Relaxed structures from a DFT study of the aqueous equilibrium [B(OH)4]⁻ + H3PO4 ⇌ [B(HPO4)(OH)2]⁻ + 2 H2O; ligand, in any protonation state: phosphate

They can include metastable forms and fragments. Learned potentials proposed many of the starting structures.

A dissolved species (1 B, 3 H, 6 O and 1 P atoms, charge -1, singlet), relaxed in B3LYP-D4 in a continuum of water:
11
pbc="F F F"
B 0.022 -1.192 -0.655
O 0.202 0.186 -0.691
P -0.359 1.311 0.343
O -0.836 2.472 -0.454
O 0.988 1.793 1.087
O -1.272 0.621 1.316
O -0.742 -1.806 0.291
O 0.626 -1.965 -1.607
H -1.117 -1.116 0.89
H 1.149 -1.45 -2.24
H 1.34 1.145 1.72

A dissolved species (1 B, 5 H, 7 O and 1 P atoms, charge -1, singlet), relaxed in B3LYP-D4 in a continuum of water:
14
pbc="F F F"
B -0.301 -0.587 -0.766
O 0.69 0.611 -0.61
P 0.914 1.284 0.773
O 1.912 2.37 0.828
O -0.521 1.803 1.232
O 1.303 0.094 1.76
O -1.59 -0.03 -0.329
O -0.244 -1.034 -2.13
O 0.105 -1.661 0.144
H -1.207 1.208 0.811
H -2.22 -0.728 -0.105
H -0.536 -0.342 -2.74
H 0.771 -2.231 -0.266
H 0.923 -0.757 1.397

A dissolved species (1 B, 5 H, 7 O and 1 P atoms, charge -1, singlet), relaxed in B3LYP-D4 in a continuum of water:
14
pbc="F F F"
B 0.605 -0.041 0.761
O 0.519 -0.802 -0.492
P -0.727 -0.668 -1.483
O -1.942 -1.348 -0.658
O -1.005 0.818 -1.637
O -0.513 -1.479 -2.712
O 0.475 1.536 0.29
O 1.846 -0.181 1.429
O -0.55 -0.286 1.565
H -0.561 0.235 2.38
H -0.143 1.495 -0.532
H 2.6 -0.143 0.824
H -1.93 -1.04 0.272
H 1.325 1.904 -0.008

A dissolved species (1 B, 3 H, 6 O and 1 P atoms, charge -1, singlet), relaxed in B3LYP-D4 in a continuum of water:
11
pbc="F F F"
B 0.455 -1.297 -0.215
O 0.521 0.077 -0.421
P -0.135 1.256 0.49
O -0.532 0.662 1.808
O -1.514 1.567 -0.287
O 0.781 2.428 0.424
O -0.085 -1.843 0.909
O 0.961 -2.136 -1.168
H -0.378 -1.115 1.508
H 1.319 -1.667 -1.937
H -1.393 2.069 -1.111

A dissolved species with 12 outer waters (1 B, 27 H, 18 O and 1 P atoms, charge -1, singlet), relaxed in B3LYP-D4 in a continuum of water:
47
pbc="F F F"
B -0.212 -2.599 1.058
O 0.278 -1.339 0.728
P -0.185 0.136 1.156
O -0.241 0.931 -0.124
O 0.975 0.657 2.092
O -1.442 0.034 1.98
O -1.199 -2.778 1.982
O 0.324 -3.674 0.423
H -1.525 -1.915 2.309
H 0.963 -3.411 -0.299
H 1.884 0.788 1.633
O -3.794 -0.536 0.646
H -4.487 0.025 1.025
H -2.984 -0.328 1.17
O -2.568 0.629 -1.59
H -1.732 0.807 -1.099
H -3.13 0.196 -0.909
O 2.572 1.647 -3.186
H 2.091 2.169 -3.846
H 1.953 0.914 -2.936
O -2.426 2.425 2.91
H -2.131 1.532 2.609
H -2.771 2.286 3.805
O 0.191 3.4 2.832
H 0.619 2.528 2.741
H -0.762 3.165 2.925
O 2.896 2.996 -0.785
H 1.995 3.301 -0.517
H 2.771 2.563 -1.663
O 0.317 3.615 0.013
H 0.049 2.673 -0.103
H 0.301 3.718 0.991
O 0.943 -0.349 -2.277
H 0.567 0.1 -1.482
H 0.146 -0.571 -2.818
O 3.242 0.968 0.924
H 3.164 1.739 0.289
H 3.946 1.209 1.545
O -0.69 -6.276 0.597
H -0.026 -6.859 0.2
H -0.306 -5.376 0.524
O -1.448 -0.878 -3.557
H -1.692 -1.81 -3.455
H -1.957 -0.397 -2.853
O 1.956 -2.798 -1.507
H 1.6 -1.917 -1.791
H 1.967 -3.339 -2.31

A dissolved species with 12 outer waters (1 B, 29 H, 19 O and 1 P atoms, charge -1, singlet), relaxed in B3LYP-D4 in a continuum of water:
50
pbc="F F F"
B -0.054 -1.781 -1.228
O 0.531 -0.879 -0.049
P 0.516 -1.403 1.411
O 1.112 -0.516 2.439
O -1.015 -1.69 1.75
O 1.25 -2.807 1.369
O -1.436 -1.993 -0.802
O 0.132 -1.075 -2.454
O 0.677 -3.047 -1.222
H -1.464 -1.967 0.894
H -1.98 -2.53 -1.426
H -0.291 -0.184 -2.445
H 1.497 -2.972 -1.732
H 1.165 -3.181 0.443
O 1.297 3.474 1.699
H 1.091 3.356 0.745
H 0.611 2.949 2.179
O 0.923 2.917 -1.048
H 1.617 2.206 -1.025
H 1.28 3.61 -1.623
O -2.935 0.278 -0.688
H -2.975 0.519 0.263
H -2.365 -0.534 -0.703
O -1.054 1.434 -2.374
H -1.749 1.191 -1.721
H -0.412 1.997 -1.886
O -0.324 1.791 3.157
H -1.217 1.559 2.828
H 0.198 0.98 2.975
O -2.668 0.634 2.086
H -3.435 0.525 2.668
H -2.187 -0.218 2.129
O -4.932 -1.063 -2.009
H -4.315 -0.512 -1.466
H -5.668 -1.279 -1.416
O 2.772 -0.726 -3.172
H 1.817 -0.881 -2.974
H 3.051 -0.168 -2.422
O 3.099 1.385 1.933
H 2.462 0.672 2.163
H 2.537 2.198 1.892
O 5.125 1.595 3.783
H 4.406 1.518 3.11
H 5.946 1.518 3.274
O 2.64 0.831 -0.753
H 1.924 0.186 -0.565
H 2.995 1.036 0.142
O -3.261 -3.224 -2.425
H -3.023 -3.246 -3.365
H -3.912 -2.484 -2.342
